Relaxed structures: Fm-3m Ca(100) on Fd-3m HfMo2(111)

5 cells of Ca(100) on 3 of HfMo2(111), with [001] along [10-1]; the film is strained by −0.3% and −4.1% in the plane and +2.7% along its normal. The learned potential PET-MAD placed the film on the substrate, for up to three pairs of terminations. DFT then relaxed up to 6 Å on each side of the interface, with the rest of the substrate held and the rest of the film rigid, and the same atoms of each slab alone.

The interface (Ca25Hf18Mo36), relaxed in r2SCAN+rVV10:
79
Lattice="5.3282 0 0 -2.6641 13.8432 0 0 0 38.4" pbc="T T F"
Hf 2.669 1.548 6.617
Hf 0.005 6.162 6.617
Hf 2.669 10.777 6.617
Mo 0.009 0.001 7.033
Mo 2.673 4.616 7.033
Mo 0.009 9.23 7.033
Hf 0.009 3.083 7.55
Hf 2.673 7.697 7.55
Hf 0.009 12.312 7.55
Mo 1.337 0.77 9.149
Mo 4.001 5.384 9.149
Mo 1.337 9.998 9.149
Mo 4.001 0.77 9.153
Mo 2.668 3.074 9.152
Mo 1.337 5.385 9.153
Mo 0.004 7.688 9.152
Mo -1.327 9.999 9.153
Mo 2.668 12.303 9.152
Hf 0.003 3.079 10.778
Hf 2.667 7.694 10.778
Hf 0.003 12.308 10.778
Mo 2.665 1.537 11.301
Mo 0 6.151 11.301
Mo 2.664 10.765 11.301
Hf 0 0 11.844
Hf 2.664 4.614 11.844
Hf 0 9.229 11.844
Mo 2.666 0.005 13.464
Mo 1.338 2.311 13.489
Mo 3.994 2.307 13.483
Mo -0.003 4.626 13.494
Mo -1.33 6.923 13.483
Mo 1.32 6.923 13.479
Mo 2.662 9.238 13.488
Mo -1.336 11.534 13.493
Mo 1.334 11.533 13.491
Hf 0.003 0.017 15.085
Hf 2.655 4.605 15.102
Hf -0.007 9.233 15.123
Mo 0.011 3.081 15.636
Mo 2.653 7.701 15.626
Mo -0.005 12.302 15.637
Hf 2.672 1.53 16.243
Hf -0.026 6.145 16.26
Hf 2.662 10.772 16.259
Mo 2.576 6.13 17.624
Mo 3.96 3.771 17.734
Mo -1.381 13.113 17.686
Mo 1.34 13.086 17.683
Mo 0.038 1.541 17.845
Mo -1.305 8.521 17.826
Mo 1.284 8.517 17.788
Mo 1.432 3.862 17.872
Mo -0.03 10.667 17.904
Ca 2.689 1.154 19.861
Ca 2.667 11.143 19.869
Ca 2.691 6.087 20.532
Ca 0.033 8.637 20.637
Ca -0.009 3.582 20.668
Ca 0.016 0.552 23.146
Ca 0.016 11.69 23.117
Ca 2.677 3.317 23.418
Ca 2.685 8.923 23.404
Ca 0.018 6.118 23.498
Ca 2.682 0.585 26.165
Ca 0.018 3.353 26.165
Ca 2.682 6.122 26.165
Ca 0.018 8.89 26.165
Ca 2.682 11.659 26.165
Ca 0.018 0.583 29.011
Ca 2.683 3.352 29.011
Ca 0.018 6.12 29.011
Ca 2.683 8.889 29.011
Ca 0.018 11.658 29.011
Ca 2.685 0.585 31.795
Ca 0.021 3.354 31.795
Ca 2.685 6.123 31.795
Ca 0.021 8.891 31.795
Ca 2.685 11.66 31.795

The strained slab of Fm-3m Ca(100) alone (Ca25), relaxed in r2SCAN+rVV10:
25
Lattice="5.3282 0 0 -2.6641 13.8432 0 0 0 25.6" pbc="T T F"
Ca 2.674 0.641 7.197
Ca 0.004 3.397 7.216
Ca 2.676 6.147 7.202
Ca 0.008 8.923 7.186
Ca 2.679 11.709 7.185
Ca 0.011 11.693 9.949
Ca 0.011 0.611 9.96
Ca 2.675 3.387 9.963
Ca 0.012 6.162 9.961
Ca 2.673 8.933 9.951
Ca 2.674 0.618 12.785
Ca 0.01 3.387 12.785
Ca 2.674 6.155 12.785
Ca 0.01 8.924 12.785
Ca 2.674 11.693 12.785
Ca 0.011 0.617 15.631
Ca 2.675 3.385 15.631
Ca 0.011 6.154 15.631
Ca 2.675 8.923 15.631
Ca 0.011 11.691 15.631
Ca 2.677 0.619 18.415
Ca 0.013 3.387 18.415
Ca 2.677 6.156 18.415
Ca 0.013 8.925 18.415
Ca 2.677 11.693 18.415

The interface (Ca25Hf18Mo36), relaxed in r2SCAN+rVV10:
79
Lattice="5.3282 0 0 -2.6641 13.8432 0 0 0 38.4" pbc="T T F"
Mo -0.001 0.01 6.643
Mo 2.663 4.624 6.643
Mo -0.001 9.238 6.643
Hf 0.005 3.092 7.104
Hf 2.669 7.706 7.104
Hf 0.005 12.321 7.104
Mo 1.351 0.782 8.57
Mo 3.988 0.783 8.573
Mo 2.669 3.063 8.571
Mo 1.324 5.397 8.573
Mo 4.016 5.397 8.57
Mo 0.005 7.678 8.571
Mo -1.34 10.011 8.573
Mo 1.351 10.011 8.57
Mo 2.669 12.292 8.571
Hf 0.003 3.08 10.213
Hf 2.667 7.695 10.213
Hf 0.003 12.309 10.213
Mo 2.667 1.539 10.734
Mo 0.003 6.153 10.734
Mo 2.667 10.768 10.734
Hf 0.001 0.002 11.296
Hf 2.665 4.617 11.296
Hf 0.001 9.231 11.296
Mo 2.664 0 12.909
Mo 1.332 2.307 12.909
Mo 3.996 2.307 12.909
Mo 0 4.614 12.909
Mo -1.332 6.922 12.909
Mo 1.332 6.922 12.909
Mo 2.664 9.229 12.909
Mo -1.332 11.536 12.909
Mo 1.332 11.536 12.909
Hf 2.659 4.606 14.528
Hf 0.001 9.243 14.557
Hf -2.663 13.839 14.565
Mo 2.657 7.709 15.047
Mo -0.003 3.067 15.063
Mo 0.003 12.313 15.082
Hf 2.665 1.538 15.622
Hf -0.006 6.157 15.555
Hf 2.665 10.765 15.632
Mo 2.632 6.148 17.165
Mo 0.007 1.547 17.313
Mo 1.344 3.876 17.28
Mo 3.938 3.883 17.253
Mo 1.311 8.45 17.318
Mo -1.334 8.457 17.285
Mo 0.006 10.712 17.32
Mo -1.315 13.078 17.308
Mo 1.367 13.084 17.306
Hf -0.056 6.13 18.492
Hf 2.69 1.626 18.675
Hf 2.686 10.674 18.69
Ca 0.12 0.11 20.115
Ca 0.117 12.182 20.142
Ca -0.123 3.438 20.285
Ca 2.566 6.094 20.287
Ca -0.128 8.82 20.286
Ca 2.428 3.086 23.058
Ca 2.418 9.09 23.079
Ca -0.207 6.104 23.15
Ca 4.992 0.507 23.523
Ca -0.345 11.653 23.529
Ca 2.374 0.552 26.178
Ca -0.291 3.32 26.178
Ca 2.374 6.089 26.178
Ca -0.291 8.857 26.178
Ca 2.374 11.626 26.178
Ca 5.039 0.55 29.024
Ca 2.374 3.319 29.024
Ca -0.29 6.087 29.024
Ca 2.374 8.856 29.024
Ca -0.29 11.625 29.024
Ca 2.377 0.552 31.808
Ca -0.288 3.321 31.808
Ca 2.377 6.09 31.808
Ca -0.288 8.858 31.808
Ca 2.377 11.627 31.808

The interface (Ca25Hf18Mo36), relaxed in r2SCAN+rVV10:
79
Lattice="5.3282 0 0 -2.6641 13.8432 0 0 0 38.4" pbc="T T F"
Mo 1.289 0.737 6.799
Mo 4.044 0.738 6.798
Mo 2.661 3.127 6.807
Mo 1.38 5.352 6.798
Mo 3.953 5.351 6.799
Mo -0.003 7.741 6.807
Mo -1.284 9.967 6.798
Mo 1.289 9.966 6.799
Mo 2.661 12.356 6.807
Hf -0.001 3.077 8.273
Hf 2.664 7.692 8.273
Hf 0 12.306 8.273
Mo 2.664 1.537 8.854
Mo 0 6.152 8.854
Mo 2.664 10.766 8.854
Hf 5.326 0 9.392
Hf 2.662 4.615 9.392
Hf -0.002 9.229 9.392
Mo 1.331 2.306 10.992
Mo 3.998 2.306 10.992
Mo -0.002 4.61 10.99
Mo 1.334 6.921 10.992
Mo 3.996 6.92 10.992
Mo 2.663 9.224 10.99
Mo -1.331 11.535 10.992
Mo 1.331 11.535 10.992
Mo -0.002 13.839 10.99
Hf 0 0 12.609
Hf 2.664 4.614 12.609
Hf 0 9.229 12.609
Mo 0.005 3.079 13.152
Mo 2.666 7.688 13.161
Mo -0.005 12.295 13.158
Hf 2.658 1.54 13.695
Hf 0.024 6.152 13.721
Hf 2.657 10.763 13.722
Mo -0.028 1.546 15.312
Mo 3.998 3.842 15.311
Mo 1.333 3.858 15.348
Mo 2.724 6.153 15.337
Mo -1.289 8.454 15.312
Mo -1.349 13.074 15.311
Mo 1.308 13.071 15.318
Mo 1.371 8.47 15.366
Mo -0.009 10.761 15.359
Hf 2.61 1.54 16.837
Hf 0.118 6.141 16.927
Hf 2.647 10.803 16.931
Mo 5.259 0.068 17.514
Mo 2.596 4.581 17.563
Mo 0.184 9.273 17.575
Hf -0.172 3.047 17.884
Hf 2.966 7.706 17.851
Hf -0.09 12.388 17.874
Ca 2.032 1.967 20.052
Ca -1.489 10.293 20.176
Ca 4.003 5.146 20.256
Ca 1.028 7.68 20.285
Ca 1.911 13.271 20.333
Ca 4.281 2.169 23.103
Ca 1.467 4.884 23.11
Ca 1.434 10.46 23.147
Ca -1.049 13.206 23.134
Ca -1.287 7.686 23.188
Ca 1.5 2.142 25.979
Ca 4.164 4.91 25.979
Ca 1.5 7.679 25.979
Ca -1.164 10.448 25.979
Ca 1.5 13.216 25.979
Ca 4.165 2.141 28.825
Ca 1.501 4.909 28.825
Ca -1.163 7.678 28.825
Ca 1.501 10.447 28.825
Ca -1.163 13.215 28.825
Ca 1.503 2.143 31.609
Ca 4.167 4.911 31.609
Ca 1.503 7.68 31.609
Ca -1.161 10.449 31.609
Ca 1.503 13.217 31.609
